Relaxed structures: C2/m Al2O3(100) on C2/m Ga2O3(100)

1 cell of Al2O3(100) on 1 of Ga2O3(100), with [010] along [010]; the film is strained by +4.7% and +3.5% in the plane and −3.8% along its normal. The learned potential PET-MAD placed the film on the substrate, for up to three pairs of terminations. DFT then relaxed up to 6 Å on each side of the interface, with the rest of the substrate held and the rest of the film rigid, and the same atoms of each slab alone.

The strained slab of C2/m Al2O3(100) alone (16 Al and 24 O atoms), relaxed in r2SCAN+rVV10:
40
Lattice="3.0397 0 0 0 5.807 0 0 0 33.6" pbc="T T F"
O 1.52 1.629 6.726
O 1.52 4.108 6.746
Al 0 2.864 6.966
Al 1.52 5.776 7.472
O 0 5.793 8.42
O 0 2.844 8.766
Al 1.52 2.883 9.664
Al 0 5.68 10.28
O 1.52 4.511 10.354
O 1.52 1.263 10.461
O 3.039 0.034 12.172
Al 1.52 1.442 12.332
O 0 2.625 12.3
Al 0 4.248 13.036
O 1.52 4.31 13.951
O 1.52 1.311 14.164
Al 0.001 1.373 15.079
O 0 2.997 15.812
Al 1.519 4.18 15.783
O 0.002 5.588 15.943
O 1.519 4.365 17.656
O 1.52 1.149 17.784
Al 0 5.774 17.816
Al 1.52 2.772 18.519
O 0 2.835 19.434
O 0.001 5.643 19.648
Al 1.52 5.705 20.563
O 1.52 1.522 21.296
Al 3.039 2.705 21.267
O 1.521 4.112 21.427
O 0 2.88 23.134
O 0.001 5.441 23.241
Al 1.521 4.273 23.323
Al 0.001 1.262 23.936
O 1.521 1.298 24.831
O 1.521 4.155 25.184
Al 0.002 4.172 26.131
Al 1.523 1.278 26.634
O 0.003 0.036 26.857
O 0.002 2.509 26.879
